Relaxed structures: amorphous SiO2/HfO2 with an oxide layer of 75% Nd and 25% Ac

Each slab has the added oxide between SiO2 below and HfO2 above. Learned potentials melted, quenched and relaxed it. DFT then relaxed only its middle, for up to 12 steps.

A slab (Ac2Hf24Nd6O108Si24), relaxed in r2SCAN:
164
Lattice="10.5 0 0 0 10.5 0 0 0 30" pbc="T T F"
O 3.003 5.303 5.475
O 2.218 7.992 5.509
O 0.328 6.162 5.708
O 0.389 10.054 5.745
O 3.007 0.001 6.038
O 3.948 2.685 6.029
Si 1.937 6.441 6.013
O 8.006 0.011 6.166
O 9.13 8.247 6.234
Si 4.059 4.326 6.321
O 5.602 4.932 6.255
Si 1.809 9.397 6.271
O 8.254 5.712 6.473
Si 9.46 9.825 6.529
Si 9.542 6.713 6.586
Si 3.913 1.186 6.748
O 5.473 0.71 6.904
Si 6.841 5.403 7.253
Si 6.946 0.243 7.41
O 2.064 6.485 7.638
O 3.537 4.511 7.802
O 1.465 8.93 7.833
O 9.767 10.467 8.019
O 6.519 6.773 8.076
O 10.076 6.903 8.113
O 3.166 1.264 8.193
O 7.048 4.171 8.308
O 6.835 9.361 8.28
O 7.665 1.368 8.361
Si 1.074 7.456 8.474
Si 2.523 5.119 8.856
Si 9.141 1.09 9.035
O 1.183 4.279 8.971
Si 6.793 7.977 9.135
O 10.055 2.446 9.271
O 5.076 2.73 9.522
Si 3.821 1.699 9.631
Si 6.431 3.732 9.787
O 5.266 8.214 9.802
O 1.419 7.223 9.98
Si 0.866 3.064 10.058
O 4.413 0.321 10.239
O 2.396 2.294 10.311
O 5.769 5.165 10.254
O 3.163 5.309 10.284
O 7.894 7.844 10.262
O 8.942 0.477 10.521
O 7.537 3.288 10.836
Si 4.878 9.394 10.858
Si 4.524 5.184 11.271
O 0.485 3.509 11.535
O 6.278 9.503 11.694
Si 7.423 8.333 11.768
O 3.663 8.982 11.856
Si 9.175 0.192 12.087
O 4.489 3.895 12.19
O 4.334 6.5 12.151
Nd 2.076 7.038 12.269
O 8.729 9.149 12.338
O 0.265 0.256 12.405
O 7.202 7.099 12.713
Nd 8.791 3.65 12.799
O 8.351 1.215 13.094
Ac 2.61 2.773 13.158
O 3.86 0.647 13.35
Si 3.673 9.593 13.447
O 2.042 9.195 13.717
O 0.218 6.495 13.81
O 2.431 5.295 13.863
Si 0.835 10.348 13.923
O 7.352 4.54 14.224
Nd 5.506 6.041 14.195
O 0.285 3.832 14.436
O 4.452 8.551 14.385
Nd 8.732 7.845 14.493
O 1.355 1.208 14.559
Si 7.573 1.101 14.683
Si 0.979 5.298 14.7
O 10.274 9.545 14.755
O 6.248 1.975 14.873
O 7.476 10.047 15.026
O 6.787 7.243 15.507
O 8.579 2.09 15.555
O 5.154 4.549 16.044
Hf 6.958 3.639 16.071
O 1.195 5.606 16.268
Nd 0.159 2.144 16.442
Nd 5.844 9.028 16.381
O 9.567 7.431 16.494
Ac 1.565 8.305 16.549
O 8.028 5.154 16.911
O 0.887 0.057 17.091
O 3.765 9.514 17.17
Si 8.608 6.556 17.471
O 6.204 3.142 18.04
Hf 4.722 4.621 18.083
O 10.413 3.592 18.16
O 2.791 4.066 18.341
O 7.686 7.675 18.285
O 6.242 10.458 18.3
O 5.445 6.371 18.373
O 2.383 6.823 18.372
Hf 1.092 5.2 18.635
O 9.741 6.185 18.645
O 9.511 1.244 18.7
O 2.642 1.387 18.698
Hf 4.148 10.394 18.928
Hf 0.858 0.17 19.042
O 9.962 9.192 19.223
Hf 8.044 10.242 19.204
O 2.301 9.404 19.551
O 4.692 8.755 19.916
Hf 9.817 2.843 20.042
O 4.646 3.783 20.046
Hf 6.196 7.345 20.018
Hf 6.352 2.671 20.145
Hf 2.825 2.779 20.133
O 8.031 3.648 20.196
Hf 9.419 7.505 20.199
Hf 2.877 7.577 20.168
O 1.085 3.983 20.33
O 4.491 1.26 20.535
O 0.925 6.689 20.542
O 7.732 8.851 20.507
O 7.691 1.091 20.59
O 0.876 1.409 20.647
O 7.853 6.315 20.671
O 4.411 6.386 20.699
O 2.661 2.394 22.285
O 6.158 2.395 22.281
O 9.659 2.397 22.282
O 2.661 7.642 22.268
O 6.165 7.646 22.267
O 9.668 7.643 22.266
O 2.665 5.113 22.468
O 6.163 5.116 22.46
O 9.663 5.115 22.466
O 2.663 10.367 22.473
O 6.161 10.369 22.476
O 9.664 10.369 22.47
Hf 0.914 6.23 22.748
Hf 4.413 6.232 22.747
Hf 7.913 6.233 22.746
Hf 0.913 0.983 22.764
Hf 4.412 0.984 22.768
Hf 7.913 0.984 22.765
Hf 2.663 3.648 23.866
Hf 9.661 3.649 23.864
Hf 6.162 3.651 23.862
Hf 2.662 8.891 23.856
Hf 6.163 8.893 23.858
Hf 9.665 8.892 23.854
O 0.908 2.35 24.239
O 4.414 2.353 24.242
O 7.911 2.355 24.238
O 0.913 7.594 24.224
O 4.416 7.599 24.22
O 7.916 7.6 24.22
O 0.913 4.793 24.282
O 4.414 4.797 24.282
O 7.91 4.798 24.28
O 0.913 10.036 24.286
O 4.41 10.04 24.291
O 7.916 10.041 24.286

A slab (Ac2Hf24Nd6O108Si24), relaxed in r2SCAN:
164
Lattice="10.5 0 0 0 10.5 0 0 0 29" pbc="T T F"
O 5.545 3.432 5.024
O 0.218 3.483 5.019
O 7.656 1.917 5.093
O 2.867 2.865 5.057
O 0.972 0.906 5.156
O 0.403 8.743 5.213
O 8.999 10.304 5.212
O 10.279 6.094 5.33
O 8.203 4.44 5.428
Si 1.363 2.436 5.546
Si 7.058 3.302 5.641
O 2.228 7.192 5.742
Si 0.024 10.211 5.734
Si 9.795 4.607 5.78
Si 4.264 2.882 5.904
Si 7.805 0.562 5.957
Si 0.621 7.326 5.953
O 6.435 10.212 5.953
O 4.045 9.175 6.203
O 4.459 1.349 6.432
Si 5.028 10.358 6.736
Si 3.308 7.849 6.751
O 4.31 6.599 7.041
O 1.403 2.57 7.168
O 6.815 3.069 7.212
O 4.238 3.925 7.161
O 10.083 4.404 7.391
O 0.079 10.281 7.371
O 8.265 0.832 7.503
O 0.199 7.421 7.537
O 2.075 5.135 7.573
Si 3.682 5.298 7.795
Si 1.043 3.939 7.967
O 2.537 8.238 8.14
O 5.268 10.115 8.315
Si 9.358 0.05 8.424
Si 7.005 3.701 8.732
O 6.823 5.357 8.715
Si 1.037 8.13 8.771
O 8.934 9.187 9.19
O 4.019 5.331 9.33
O 8.511 3.466 9.441
O 9.854 1.203 9.474
O 0.766 3.571 9.511
O 5.784 7.871 9.585
O 1.131 9.559 9.583
Si 5.229 9.412 9.806
O 6.081 3.015 9.859
Si 6.643 6.522 9.879
Si 9.894 2.73 9.969
O 0.229 7.295 9.954
O 8.13 6.946 10.357
Si 9.308 8.059 10.352
O 3.675 9.387 10.453
O 5.999 10.427 10.74
Si 2.161 10.013 10.759
O 2.327 1.087 10.918
Si 4.27 5.338 10.934
O 5.882 5.72 11.107
Nd 4.52 1.673 11.158
O 9.931 2.997 11.549
O 3.915 3.89 11.532
O 3.232 6.372 11.549
O 9.484 8.729 11.791
Nd 7.485 3.355 11.902
Nd 1.562 4.507 12.175
O 1.571 9.357 12.159
O 8.239 1.227 12.525
Si 0.119 8.9 12.971
O 5.899 1.851 13.118
Si 7.017 0.61 13.394
O 6.332 9.651 13.479
O 1.991 2.849 13.646
O 0.553 7.518 13.638
Ac 3.135 7.717 13.623
O 10.115 4.564 13.727
Nd 10.291 1.84 13.766
O 7.382 4.523 13.805
O 2.255 5.577 13.917
O 10.213 10.076 13.971
Si 8.756 4.751 14.64
O 7.506 0.774 14.987
Si 2.135 2.843 15.312
Hf 0.821 5.909 15.276
O 4.875 7.785 15.265
O 9.083 6.193 15.36
Hf 6.088 9.264 15.502
O 1.194 1.533 15.572
Nd 6.11 2.519 15.675
O 8.772 3.495 15.687
O 4.866 0.338 15.884
O 3.668 2.93 15.915
O 2.058 7.24 15.937
O 1.473 4.159 16.031
O 7.779 8.617 16.391
Ac 9.316 0.188 16.884
Hf 8.718 7.055 17.31
Nd 3.775 7.309 17.439
O 7.65 2.088 17.475
O 7.53 5.298 17.489
O 4.803 5.198 17.648
O 10.204 5.515 17.583
O 10.188 8.517 17.606
O 5.367 9.056 17.62
O 10.279 2.232 17.725
Hf 4.05 0.237 17.79
O 5.196 2.063 17.812
Hf 8.871 3.72 17.872
Hf 3.734 3.52 18.042
O 2.591 9.413 18.085
O 2.698 1.652 18.347
O 2.115 6.994 19.007
O 7.541 7.292 18.968
O 7.601 0.039 19.108
O 2.122 3.985 19.084
Hf 6.243 5.414 19.147
Hf 0.959 8.746 19.146
Hf 0.971 2.102 19.239
Hf 6.59 1.841 19.261
Hf 0.822 5.54 19.286
Hf 6.433 8.91 19.323
O 0.204 0.178 19.535
O 7.496 3.684 19.451
O 5.011 0.194 19.661
O 4.931 3.711 19.73
O 10.141 3.754 19.722
O 5.084 7.165 19.687
O 10.181 7.181 19.805
O 0.915 1.941 21.363
O 6.164 1.94 21.361
O 0.916 5.442 21.364
O 6.166 5.443 21.363
O 0.916 8.941 21.362
O 6.166 8.941 21.363
O 3.637 1.939 21.557
O 8.887 1.939 21.556
O 3.637 5.437 21.558
O 8.888 5.438 21.558
O 3.638 8.937 21.558
O 8.887 8.938 21.558
Hf 4.75 0.188 21.845
Hf 10.001 0.188 21.845
Hf 4.751 3.688 21.846
Hf 10.002 3.688 21.846
Hf 4.752 7.188 21.847
Hf 10.001 7.189 21.846
Hf 2.165 1.937 22.946
Hf 7.414 1.937 22.946
Hf 2.165 5.436 22.949
Hf 7.416 5.436 22.948
Hf 2.166 8.935 22.948
Hf 7.415 8.936 22.946
O 0.869 0.19 23.32
O 6.119 0.192 23.319
O 0.869 3.69 23.32
O 6.12 3.691 23.318
O 0.869 7.192 23.322
O 6.119 7.191 23.322
O 3.311 0.186 23.368
O 8.561 0.186 23.369
O 3.311 3.687 23.372
O 8.561 3.686 23.371
O 3.31 7.184 23.371
O 8.56 7.186 23.37

A slab (Ac2Hf24Nd6O108Si24), relaxed in r2SCAN:
164
Lattice="10.5 0 0 0 10.5 0 0 0 30" pbc="T T F"
O 1.528 5.65 5.488
O 10.086 7.745 5.587
O 4.692 8.739 5.628
O 2.846 0.21 5.736
O 2.357 2.89 5.689
O 7.409 8.107 5.675
O 0.362 1.265 5.763
O 3.949 4.829 6.112
O 2.122 8.178 6.107
Si 2.369 4.428 6.242
Si 0.961 7.053 6.169
O 8.904 10.155 6.157
Si 1.901 1.433 6.251
Si 8.849 8.543 6.308
Si 3.306 9.261 6.335
O 8.444 2.309 6.388
O 6.804 4.389 6.401
Si 5.981 8.136 6.439
Si 9.491 1.085 6.608
Si 5.364 5.053 6.882
O 5.612 6.641 6.922
Si 8.04 3.655 7.212
O 9.398 4.539 7.464
O 1.598 4.3 7.698
O 0.579 6.617 7.686
O 6.166 9.104 7.746
O 1.927 1.31 7.884
O 8.875 8.168 7.882
O 3.611 9.394 7.934
O 9.86 1.13 8.195
Si 0.256 5.11 8.201
O 5.057 4.369 8.313
O 7.438 3.297 8.689
Si 4.966 9.235 8.825
Si 0.757 1.27 9
Si 10.037 8.527 8.994
O 0.508 9.756 9.07
Si 6.014 3.641 9.379
O 5.189 2.321 9.686
O 5.551 10.391 9.707
O 0.04 5.122 9.776
O 4.637 8.053 9.886
O 9.865 7.589 10.218
O 0.999 1.78 10.453
Si 5.594 1.137 10.686
O 6.155 4.519 10.7
Si 10.156 6.144 11.02
O 4.289 6.127 11.544
Si 4.38 7.739 11.486
O 6.892 1.22 11.578
O 4.33 0.919 11.729
O 8.851 5.807 11.835
O 3.903 3.59 11.891
Si 5.038 4.76 11.866
O 0.992 6.398 11.864
O 2.915 8.244 11.981
Si 0.761 1.846 12.151
O 5.593 8.289 12.425
O 10.375 0.537 12.481
O 0.156 3.231 12.557
Si 3.789 2.16 12.661
Si 1.712 7.504 12.846
O 2.237 1.727 12.925
O 8.479 9.184 13.144
O 5.903 4.865 13.219
O 0.62 8.659 13.187
Nd 6.318 10.311 13.298
Nd 7.59 6.8 13.413
Si 9.967 9.77 13.47
O 4.808 2.227 13.9
O 2.234 6.762 14.144
Nd 10.088 4.232 14.503
O 9.361 6.405 14.636
O 8.072 3.069 14.703
Hf 6.177 3.597 14.842
O 10.099 10.296 15.016
O 6.863 9.966 15.425
O 6.927 5.494 15.598
O 4.239 10.408 15.903
O 6.149 1.983 16.101
Nd 1.754 0.556 16.17
O 4.96 7.189 16.19
Nd 8.472 1.128 16.255
O 0.138 2.455 16.285
O 4.763 4.48 16.258
Nd 2.511 6.712 16.398
O 0.616 5.12 16.476
Si 5.705 5.782 16.629
Si 4.866 1.21 16.725
Ac 9.793 7.418 16.775
O 1.63 8.855 16.772
Hf 5.688 9.001 16.774
O 3.574 2.167 16.933
O 7.549 8.284 17.183
Hf 0.01 3.734 17.881
O 5.5 0.365 18.02
O 8.652 2.686 18.013
O 6.162 5.621 18.2
O 3.558 5.719 18.18
Hf 3.861 3.742 18.299
O 8.751 0.052 18.368
O 1.729 0.853 18.417
O 9.035 5.207 18.365
O 1.24 6.858 18.523
O 5.635 2.897 18.559
O 5.514 8.374 18.713
O 1.858 3.802 18.866
Hf 7.317 3.868 18.927
Hf 7.58 8.934 19.139
O 9.425 8.031 19.245
Ac 1.867 9.1 19.384
O 10.41 2.663 19.836
Hf 2.179 5.814 19.908
Hf 5.357 1.242 20.039
Hf 8.967 1.247 19.979
O 3.683 2.42 19.954
Hf 5.266 6.697 19.977
Hf 1.74 1.833 20.119
Hf 8.995 6.303 20.124
O 3.434 7.457 20.22
O 7.293 2.361 20.284
O 7.196 7.445 20.383
O 4.022 4.966 20.469
O 7.365 5.024 20.531
O 3.82 10.442 20.52
O 7.169 10.377 20.505
O 0.28 0.142 20.564
O 0.256 5.357 20.578
O 2.003 1.121 22.165
O 5.504 1.119 22.167
O 9.006 1.122 22.166
O 2.006 6.369 22.164
O 5.505 6.369 22.162
O 9.005 6.371 22.164
O 2.009 3.843 22.36
O 5.507 3.842 22.361
O 9.007 3.844 22.36
O 2.011 9.094 22.362
O 5.507 9.093 22.362
O 9.007 9.095 22.361
Hf 0.258 4.958 22.647
Hf 3.758 4.957 22.648
Hf 7.257 4.958 22.648
Hf 0.259 10.208 22.649
Hf 3.76 10.208 22.652
Hf 7.257 10.208 22.651
Hf 2.007 2.371 23.749
Hf 9.008 2.372 23.749
Hf 2.008 7.621 23.748
Hf 5.507 7.62 23.749
Hf 9.006 7.622 23.748
Hf 5.507 2.372 23.751
O 0.258 1.076 24.121
O 3.755 1.08 24.121
O 7.257 1.079 24.121
O 0.256 6.326 24.119
O 3.759 6.329 24.118
O 7.255 6.328 24.119
O 0.257 3.517 24.172
O 3.758 3.521 24.178
O 7.258 3.52 24.175
O 0.258 8.766 24.172
O 3.758 8.77 24.18
O 7.257 8.769 24.177

A slab (Ac2Hf24Nd6O108Si24), relaxed in r2SCAN:
164
Lattice="10.5 0 0 0 10.5 0 0 0 30" pbc="T T F"
O 2.196 9.582 5.415
O 3.457 1.497 5.554
O 4.907 9.695 5.573
O 2.229 6.995 5.699
O 3.56 4.339 5.797
O 10.252 8.343 5.93
Si 3.481 10.419 5.985
Si 1.383 8.343 6.133
O 7.583 8.795 6.185
Si 3.714 2.834 6.484
Si 2.72 5.62 6.463
Si 6.082 9.27 6.65
O 10.402 2.577 6.694
O 9.355 0.16 6.77
O 1.267 4.969 6.784
Si 9.071 9.065 6.841
O 5.261 2.635 7.004
O 6.335 0.138 7.465
Si 0.986 3.529 7.458
O 5.471 8.047 7.513
Si 9.438 1.567 7.55
O 2.467 2.821 7.581
O 3.37 10.364 7.625
O 7.912 2.169 7.703
O 3.667 6.087 7.71
O 1.453 8.596 7.739
Si 6.341 1.71 7.82
O 9.073 8.654 8.429
Si 4.519 7.212 8.522
Si 2.511 9.425 8.643
O 0.241 3.894 8.832
O 10.253 1.353 8.944
O 9.43 6.233 9.17
O 3.45 8.221 9.233
O 5.889 2.079 9.385
O 5.249 6.466 9.72
Si 8.96 7.668 9.724
O 1.857 10.434 9.677
Si 10.47 5.115 9.835
Si 0.817 1.09 10.133
O 3.851 3.746 10.139
O 1.564 5.203 10.346
O 7.555 7.206 10.432
Si 5.334 3.168 10.455
O 1.599 2.437 10.576
O 6.423 4.415 10.661
Si 2.377 3.851 10.838
Si 6.353 6.143 10.84
O 9.978 8.327 10.78
O 9.647 4.677 11.137
O 0.068 0.447 11.42
Si 0.092 9.356 11.902
O 5.223 2.509 11.981
O 1.657 8.972 12.11
O 3.436 0.493 12.447
O 6.068 6.21 12.411
O 2.542 3.939 12.455
Si 9.925 4.639 12.742
Si 4.757 1.241 13.033
O 0.698 5.656 13.135
Si 2.857 9.516 13.12
O 10.034 3.138 13.189
O 4.086 8.533 13.209
O 9.682 9.282 13.196
O 6.084 0.423 13.266
Nd 6.824 3.995 13.252
O 8.654 5.408 13.395
Si 2.107 4.976 13.672
Ac 1.114 1.61 14.228
O 3.362 5.802 14.189
Nd 9.362 7.404 14.387
O 4.218 1.993 14.467
Nd 5.285 7.229 14.489
O 2.167 9.991 14.479
O 7.463 2.519 14.83
O 1.699 4.076 14.967
Nd 7.293 0.032 15.118
O 6.004 4.786 15.248
O 7.404 8.157 15.227
O 9.692 0.251 15.563
O 0.144 6.625 16.028
O 5.188 0.099 16.127
Si 4.277 1.392 16.07
O 0.022 2.617 16.258
Nd 3.721 4.546 16.272
Hf 7.153 3.571 16.433
O 8.567 4.91 16.62
O 2.813 1.674 16.733
Hf 0.15 4.701 16.681
Si 9.754 1.283 16.765
O 4.483 6.842 16.756
O 5.214 2.601 16.904
O 8.203 1.701 17.201
O 1.942 5.033 17.459
Nd 8.496 7.071 18.128
Ac 1.7 7.33 18.14
O 10.387 0.861 18.209
O 10.274 5.718 18.445
Hf 5.096 7.624 18.475
O 6.817 8.803 18.511
O 3.528 8.958 18.549
O 10.184 8.601 18.56
O 3.434 3.532 18.734
O 7.046 3.525 18.669
Hf 1.777 2.09 18.909
O 10.411 3.214 18.869
O 6.479 6.149 18.935
Hf 5.177 2.425 19.036
Hf 8.614 2.046 19.235
O 3.777 1.128 19.507
O 6.609 1.103 19.54
O 3.956 6.393 19.556
O 1.486 0.54 20.101
Hf 10.382 4.771 20.238
Hf 10.379 9.69 20.171
Hf 3.189 4.793 20.337
Hf 7.051 4.833 20.305
Hf 3.256 9.843 20.278
Hf 7.039 9.753 20.262
O 8.843 0.518 20.404
O 1.523 5.853 20.385
O 8.686 5.892 20.363
O 1.692 3.253 20.693
O 5.189 3.654 20.698
O 1.635 8.622 20.713
O 5.163 8.887 20.697
O 8.578 3.364 20.779
O 8.62 8.578 20.772
O 3.388 4.562 22.416
O 6.891 4.564 22.416
O 10.389 4.563 22.415
O 3.386 9.81 22.397
O 6.888 9.811 22.399
O 10.389 9.811 22.397
O 3.393 2.037 22.605
O 6.892 2.04 22.607
O 10.391 2.04 22.606
O 3.391 7.285 22.6
O 6.89 7.285 22.599
O 10.389 7.285 22.598
Hf 1.642 3.154 22.902
Hf 5.141 3.154 22.902
Hf 8.641 3.155 22.901
Hf 1.64 8.402 22.882
Hf 5.141 8.402 22.881
Hf 8.641 8.401 22.882
Hf 3.391 0.563 23.985
Hf 6.892 0.565 23.986
Hf 10.391 0.565 23.985
Hf 3.39 5.822 23.996
Hf 6.89 5.822 23.996
Hf 10.39 5.821 23.995
O 1.641 9.777 24.35
O 5.139 9.776 24.349
O 8.643 9.774 24.35
O 1.642 1.715 24.421
O 5.143 1.714 24.424
O 8.641 1.714 24.424
O 1.638 4.529 24.37
O 5.14 4.53 24.37
O 8.639 4.529 24.371
O 1.639 6.971 24.415
O 5.14 6.972 24.417
O 8.64 6.971 24.417

A slab (Ac2Hf24Nd6O108Si24), relaxed in r2SCAN:
164
Lattice="10.5 0 0 0 10.5 0 0 0 30" pbc="T T F"
O 2.8 1.732 5.434
O 3.78 4.45 5.527
O 2.109 9.531 5.667
O 5.702 6.305 5.782
O 2.849 6.98 5.859
Si 3.501 2.99 6.216
Si 4.111 5.93 6.178
O 8.087 7.658 6.253
Si 2.239 0.499 6.365
Si 1.842 8.138 6.508
O 0.204 7.961 6.565
O 4.866 2.257 6.706
O 8.111 5.045 6.655
Si 7.133 6.383 6.654
O 0.777 1.049 6.792
O 9.102 10.183 6.77
Si 9.228 8.556 7.022
O 8.94 2.442 7.079
Si 9.775 1.052 7.379
O 2.535 3.349 7.481
O 3.264 0.193 7.646
Si 8.142 3.76 7.68
O 4.159 5.885 7.802
O 6.579 3.515 7.958
O 2.259 8.384 8.077
Si 5.511 2.351 8.181
O 6.653 6.576 8.197
O 4.837 8.443 8.21
Si 3.508 9.333 8.54
Si 5.133 6.892 8.645
O 8.918 8.432 8.613
O 6.283 1.079 8.826
O 9.939 0.973 8.999
Si 2.794 3.078 9.05
O 4.367 2.756 9.249
O 8.663 4.085 9.191
Si 9.443 9.816 9.518
O 2.6 4.689 9.577
O 1.65 2.387 9.985
O 0.203 6.126 10.05
O 3.555 9.721 10.113
O 5.257 6.5 10.204
O 0.231 9.091 10.248
Si 6.894 0.812 10.332
O 8.137 10.245 10.363
Si 1.654 5.455 10.618
Si 8.274 3.609 10.664
O 7.383 2.268 10.797
Si 0.5 7.548 10.852
O 2.056 7.003 11.148
O 5.737 0.209 11.26
O 9.708 3.327 11.313
O 7.235 4.731 11.295
Si 6.436 6.183 11.296
Si 0.782 2.833 11.391
O 7.546 7.354 11.384
Si 4.309 9.989 11.553
O 1.46 4.318 11.805
O 10.152 7.701 12.213
O 4.642 8.592 12.308
O 0.804 1.619 12.394
O 3.453 0.474 12.503
O 5.507 6.073 12.648
Si 8.567 7.489 12.712
Si 4.721 7.346 13.369
O 8.329 8.921 13.397
Nd 10.274 10.336 13.391
O 8.436 6.162 13.528
O 8.21 1.199 13.551
O 3.306 6.961 14.006
Si 3.14 0.621 14.133
Nd 7.154 4.408 14.119
O 1.914 10.124 14.521
O 5.701 7.747 14.592
O 2.803 2.058 14.821
O 4.467 0.076 14.917
O 5.1 3.762 14.864
Nd 6.779 9.836 14.891
Ac 2.88 4.594 14.999
Si 8.483 1.698 15.068
O 8.809 3.247 15.319
O 9.694 0.654 15.473
O 7.096 1.427 15.888
O 0.821 8.04 15.929
Nd 3.063 8.357 15.957
O 7.292 5.479 16.074
O 7.964 8.337 16.345
Nd 4.89 2.116 16.489
O 0.816 4.009 16.579
O 4.39 6.254 16.607
Hf 6.284 7.091 16.57
Ac 0.99 1.481 16.931
O 5.26 9.015 16.945
Hf 9.832 8.186 17.137
O 3.336 3.831 17.31
Nd 8.258 3.957 17.612
O 10.417 6.465 18.026
O 0.022 9.836 18.017
O 6.008 3.611 18.114
O 3.179 0.946 18.237
O 9.567 2.039 18.267
Hf 1.203 4.707 18.338
O 5.981 1.051 18.369
Hf 4.518 5.039 18.408
O 6.306 6.288 18.45
O 2.704 6.048 18.629
Hf 4.817 9.907 18.709
O 3.226 8.669 18.911
O 9.834 4.49 19.29
O 8.836 8.157 19.331
O 1.357 2.96 19.374
O 6.143 8.924 19.68
Hf 6.025 2.304 19.859
O 4.226 3.297 19.896
Hf 2.84 1.778 20.044
O 7.822 3.091 20.047
Hf 9.886 6.512 20.017
Hf 9.983 9.738 19.951
Hf 9.704 2.493 20.151
Hf 6.462 7.15 20.227
Hf 2.621 7.317 20.2
O 0.782 8.155 20.328
O 8.578 0.565 20.531
O 0.995 0.679 20.536
O 4.61 6.263 20.475
O 4.59 0.703 20.555
O 1.213 5.72 20.593
O 8.056 5.983 20.652
O 2.866 4.202 22.194
O 6.365 4.201 22.196
O 9.865 4.203 22.197
O 2.866 9.45 22.194
O 6.365 9.451 22.195
O 9.864 9.452 22.194
O 2.866 1.478 22.39
O 6.366 1.478 22.392
O 9.865 1.479 22.391
O 2.866 6.729 22.392
O 6.367 6.728 22.391
O 9.867 6.73 22.388
Hf 1.115 0.366 22.676
Hf 4.616 0.365 22.679
Hf 8.114 0.367 22.678
Hf 1.115 5.616 22.679
Hf 4.616 5.616 22.679
Hf 8.116 5.615 22.679
Hf 2.866 2.951 23.777
Hf 6.366 2.953 23.779
Hf 9.866 2.952 23.779
Hf 2.866 8.202 23.779
Hf 6.367 8.2 23.778
Hf 9.866 8.201 23.777
O 1.114 9.496 24.15
O 1.115 1.805 24.202
O 4.615 1.805 24.203
O 8.116 1.807 24.204
O 1.119 4.246 24.151
O 4.612 4.246 24.152
O 8.112 4.248 24.154
O 1.115 7.055 24.204
O 4.617 7.056 24.203
O 8.118 7.055 24.204
O 4.615 9.496 24.152
O 8.114 9.496 24.151

A slab (Ac2Hf24Nd6O108Si24), relaxed in r2SCAN:
164
Lattice="10.5 0 0 0 10.5 0 0 0 30" pbc="T T F"
O 2.996 5.014 5.302
O 5.246 6.572 5.642
O 5.366 3.873 5.702
Si 4.455 5.193 6.004
O 7.318 8.254 6.237
O 0.257 4.085 6.266
O 7.016 1.911 6.441
Si 1.819 4.564 6.369
O 10.146 8.079 6.591
Si 5.887 7.631 6.727
O 3.101 0.407 6.823
O 2.465 3.141 6.89
Si 5.922 2.995 6.962
O 1.563 6.036 7.033
O 4.772 8.794 6.98
Si 8.675 8.676 7.075
O 8.685 10.321 7.123
O 2.119 8.527 7.409
Si 8.118 1.306 7.475
Si 0.922 7.451 7.472
Si 3.167 1.871 7.571
O 9.255 2.443 7.586
Si 3.418 9.474 7.556
O 4.739 2.2 7.719
Si 10.026 3.853 7.719
O 4.248 5.209 7.662
O 6.521 4.073 8.053
O 9.201 5.213 8.12
O 6.17 6.789 8.1
O 8.483 7.932 8.5
Si 5.619 5.339 8.573
O 7.323 1.287 8.89
O 0.644 3.569 8.873
O 2.486 1.594 9.026
Si 9.276 6.598 9.019
O 0.328 7.123 8.965
O 3.622 9.763 9.158
Si 2.893 0.365 10.105
O 9.47 0.641 10.187
Si 1.507 3.467 10.209
O 3.107 3.876 10.198
O 5.843 5.476 10.174
Si 7.858 0.875 10.355
O 8.561 6.159 10.4
O 1.432 10.285 10.681
O 7.203 9.971 10.831
O 0.838 2.298 11.129
Si 7.101 5.947 11.129
Si 0.234 0.779 11.175
O 3.751 0.811 11.339
O 7.594 2.144 11.312
O 1.244 4.718 11.325
O 3.222 6.513 11.359
Si 2.95 4.969 11.457
O 6.813 7.406 11.836
O 7.279 4.681 12.127
Si 7.293 8.99 12.138
Si 7.118 3.065 12.582
O 8.847 9.006 12.641
O 10.23 0.675 12.697
O 3.499 4.292 12.827
Nd 1.939 7.704 12.863
Nd 10.283 3.919 13.136
O 5.763 2.564 13.21
O 6.241 9.55 13.22
O 10.479 6.378 13.334
Nd 4.502 0.679 13.427
O 8.274 2.975 13.706
Si 9.743 9.93 13.685
O 3.418 9.073 13.873
O 0.613 9.228 14.155
O 1.203 2.81 14.28
Si 3.848 4.87 14.344
O 3.064 6.314 14.444
Si 9.548 6.51 14.644
O 8.048 7.138 14.647
Ac 5.435 7.639 14.619
O 5.405 5.106 14.688
O 8.833 10.409 14.912
O 9.525 4.948 15.218
O 2.982 1.151 15.294
Si 2.225 2.577 15.484
O 3.261 3.845 15.469
Nd 7.431 3.744 15.789
O 10.149 7.33 15.94
Nd 2.317 9.518 15.975
O 4.388 8.886 16.421
O 6.341 1.643 16.504
O 6.955 9.031 16.49
Hf 7.916 0.436 16.605
O 9.108 2.031 16.745
O 7.133 5.889 16.768
Hf 8.168 7.504 16.817
O 1.443 2.757 16.912
Ac 0.772 5.416 17.263
O 1.724 7.735 18.011
O 1.392 0.058 18.117
Hf 0.103 1.891 18.163
O 7.038 3.533 18.199
Hf 5.307 9.043 18.178
O 9.339 10.421 18.205
O 4.21 0.354 18.308
O 4.297 3.518 18.407
O 4.272 7.266 18.376
O 9.55 7.266 18.376
O 9.908 3.788 18.496
Nd 5.621 5.458 18.5
O 6.774 0.074 18.595
Hf 5.663 1.961 18.608
O 6.954 7.755 18.752
Hf 0.35 8.948 18.846
O 1.986 5.373 19.349
O 1.793 2.112 19.654
Hf 2.913 0.308 19.844
Hf 8.359 3.734 19.829
Hf 2.938 7.217 19.809
Hf 3.016 3.71 19.933
Hf 8.23 0.338 19.977
Hf 8.357 6.984 20.024
O 7.157 5.371 20.104
O 9.604 1.806 20.179
O 7.062 2.019 20.158
O 4.314 9.047 20.235
O 1.704 8.994 20.284
O 4.301 1.892 20.4
O 4.218 5.505 20.448
O 9.324 8.974 20.39
O 9.608 5.454 20.455
O 3.126 0.22 22.038
O 8.377 0.22 22.027
O 3.127 3.699 22.036
O 8.378 3.697 22.028
O 3.14 7.209 22.033
O 8.391 7.209 22.023
O 0.407 0.211 22.233
O 5.655 0.21 22.233
O 0.407 3.704 22.234
O 5.656 3.704 22.232
O 0.418 7.207 22.224
O 5.666 7.208 22.221
Hf 4.539 1.958 22.524
Hf 9.791 1.956 22.517
Hf 4.551 5.457 22.515
Hf 9.803 5.455 22.51
Hf 4.551 8.958 22.517
Hf 9.803 8.957 22.509
Hf 1.881 0.208 23.624
Hf 7.134 0.209 23.616
Hf 1.882 3.704 23.623
Hf 7.134 3.704 23.616
Hf 1.889 7.206 23.617
Hf 7.14 7.207 23.609
O 0.733 1.956 24.047
O 3.177 1.959 24.005
O 5.986 1.958 24.045
O 8.428 1.958 23.996
O 0.744 5.46 24.041
O 3.185 5.456 23.987
O 5.995 5.462 24.037
O 8.435 5.456 23.979
O 0.743 8.954 24.04
O 3.185 8.96 23.989
O 5.997 8.955 24.039
O 8.436 8.96 23.978
